Relaxed surfaces of SrGa2Si4 (Cmc21)

Miller indices refer to the conventional cell with roughly a = 4.1 Å, b = 10.9 Å, c = 12.7 Å. A slab's termination, or an adsorbate's site, needn't be the most stable one. Unless it was free, the lattice is the bulk crystal's, which may come from another functional.

A (010) slab (8 Ga, 16 Si and 4 Sr atoms), relaxed in r2SCAN:
28
Lattice="4.057 0 0 0 12.9405 0 0 0 26.5974" pbc="T T F"
Si 2.029 7.36 7.81
Ga 0 6.116 8.227
Sr 0 9.643 8.385
Ga 0 2.022 9.994
Si 0 4.399 9.967
Si 2.029 11.563 10.033
Si 2.029 7.506 10.245
Si 2.029 0.925 10.571
Si 2.029 5.246 10.985
Si 0 10.913 11.251
Ga 0 8.408 11.361
Si 2.029 0.727 13.02
Sr 0 3.409 13.117
Ga 0 12.374 13.242
Ga 2.029 5.904 13.356
Sr 2.029 9.879 13.48
Si 0 7.198 13.577
Ga 2.029 1.937 15.236
Si 2.029 4.443 15.346
Si 0 11.716 15.612
Si 0 7.395 16.027
Si 0 1.036 16.352
Si 0 5.093 16.564
Ga 2.029 8.492 16.603
Si 2.029 10.869 16.631
Sr 2.029 3.173 18.212
Ga 2.029 12.586 18.371
Si 0 0.889 18.787

A (001) slab (4 Ga, 8 Si and 2 Sr atoms), relaxed in r2SCAN with the first 5 atoms held:
14
Lattice="4.057 0 0 2.0285 5.5049 0 0 0 27.119" pbc="T T F"
Si 2.029 0.777 11.702
Sr 4.057 3.188 12.949
Ga 2.029 0.71 14.17
Si 2.029 5.148 15.01
Si 2.029 2.808 15.491
Ga 4.057 4.83 8.095
Si 4.057 0.45 8.501
Si 4.057 2.675 9.031
Ga 2.029 2.853 10.338
Si 2.029 5.264 10.848
Ga 4.057 2.682 16.742
Si 4.057 0.157 17.36
Si 4.057 4.712 18.4
Sr 2.029 2.357 18.975

A (011) slab (24 Ga, 48 Si and 12 Sr atoms), relaxed in r2SCAN with the first 32 atoms held:
84
Lattice="8.114 0 0 0 16.9903 0 0 0 27.7028" pbc="T T F"
Ga 2.029 4.181 11.617
Ga 6.086 4.181 11.617
Si 2.029 11.808 11.893
Si 6.086 11.808 11.893
Sr 0 14.648 12.05
Sr 4.057 14.648 12.05
Sr 0 6.717 12.713
Sr 4.057 6.717 12.713
Si 2.029 9.667 12.934
Si 6.086 9.667 12.934
Si 2.029 0.17 13.078
Si 6.086 0.17 13.078
Si 0 1.48 13.296
Si 4.057 1.48 13.296
Si 2.029 12.957 13.986
Si 6.086 12.957 13.986
Si 2.029 4.535 14.072
Si 6.086 4.535 14.072
Si 0 9.672 14.261
Si 4.057 9.672 14.261
Ga 2.029 15.324 14.729
Ga 6.086 15.324 14.729
Ga 0 3.444 14.803
Ga 4.057 3.444 14.803
Ga 0 12.061 14.946
Ga 4.057 12.061 14.946
Si 2.029 6.417 15.542
Si 6.086 6.417 15.542
Ga 0 7.748 15.81
Ga 4.057 7.748 15.81
Si 0 15.375 16.085
Si 4.057 15.375 16.085
Si 0.537 8.255 7.669
Sr 1.979 11.231 8.178
Sr 6.135 11.207 8.265
Si 2.884 7.846 8.371
Sr 1.996 3.164 8.639
Sr 6.09 3.184 8.638
Si 3.956 5.786 8.639
Si 8.102 5.989 8.567
Si 4.059 13.592 8.812
Si 8.109 13.614 8.837
Si 2.028 14.709 9.367
Si 6.08 14.705 9.397
Si 4.05 1.099 9.63
Si 8.102 1.079 9.63
Si 0.01 9.296 9.808
Si 4.028 9.385 9.773
Si 6.042 6.123 9.973
Si 1.907 6.092 10.06
Ga 2.026 16.962 10.395
Ga 6.071 16.961 10.395
Ga 0.015 11.697 10.604
Ga 4.03 11.755 10.591
Ga 6.05 8.457 10.717
Ga 1.985 8.459 10.862
Si 4.057 2.797 11.336
Si 8.103 2.79 11.326
Sr 6.085 1.236 15.872
Sr 2.03 1.317 16.291
Sr 2.031 10.306 16.755
Sr 6.084 10.286 16.764
Si 4.063 13.208 17.136
Si 8.107 13.208 17.138
Si 4.103 3.705 17.304
Si 8.071 3.704 17.303
Si 2.03 4.887 17.413
Si 6.087 4.985 17.404
Si 4.12 16.668 18.219
Si 8.058 16.668 18.219
Si 0.021 8.113 18.508
Si 4.036 8.11 18.508
Si 6.085 13.142 18.467
Si 2.028 13.263 18.462
Ga 2.028 6.892 18.621
Ga 6.087 6.979 18.618
Ga 4.854 1.912 18.696
Ga 7.315 1.91 18.69
Ga 2.033 15.636 18.709
Ga 6.09 15.466 18.764
Si 0.028 10.144 19.547
Si 4.036 10.147 19.537
Ga 6.089 11.186 19.794
Ga 2.031 11.29 19.77

A (021) slab (12 Ga, 24 Si and 6 Sr atoms), relaxed in r2SCAN with the first 17 atoms held:
42
Lattice="4.057 0 0 2.0285 14.0627 0 0 0 30.1673" pbc="T T F"
Ga 2.029 4.838 12
Si 2.029 11.447 12.336
Ga 4.057 8.017 12.766
Sr 4.057 2.558 13.342
Si 2.029 0.07 13.988
Si 2.029 7.662 14.076
Si 2.029 5.307 14.432
Ga 2.029 12.873 14.36
Sr 4.057 10.326 15.073
Si 4.057 4.917 15.7
Si 2.029 1.428 15.952
Si 2.029 8.135 16.417
Ga 4.057 2.619 16.605
Si 2.029 12.417 16.804
Ga 4.057 6.993 17.066
Si 4.057 13.602 17.402
Ga 2.029 10.172 17.831
Ga 2.029 4.389 8.077
Sr 2.029 0.753 8.353
Si 2.029 12.337 8.605
Si 4.057 5.564 8.975
Si 4.057 3.085 9.312
Ga 4.057 11.278 9.418
Sr 2.029 7.935 10.061
Si 2.029 2.798 10.705
Si 2.029 13.303 10.827
Si 4.057 5.939 11.366
Ga 2.029 0.477 11.554
Si 4.057 10.271 11.718
Sr 2.029 4.739 18.239
Si 4.057 2.289 19.098
Si 4.057 9.742 19.228
Ga 2.029 0.979 19.477
Si 4.057 7.364 19.47
Sr 2.029 12.483 20.199
Si 2.029 7.011 20.717
Si 4.057 3.69 21.066
Ga 2.029 4.808 21.477
Si 4.057 10.509 21.51
Si 4.057 1.444 21.668
Ga 2.029 9.255 21.65
Si 2.029 0.234 21.924
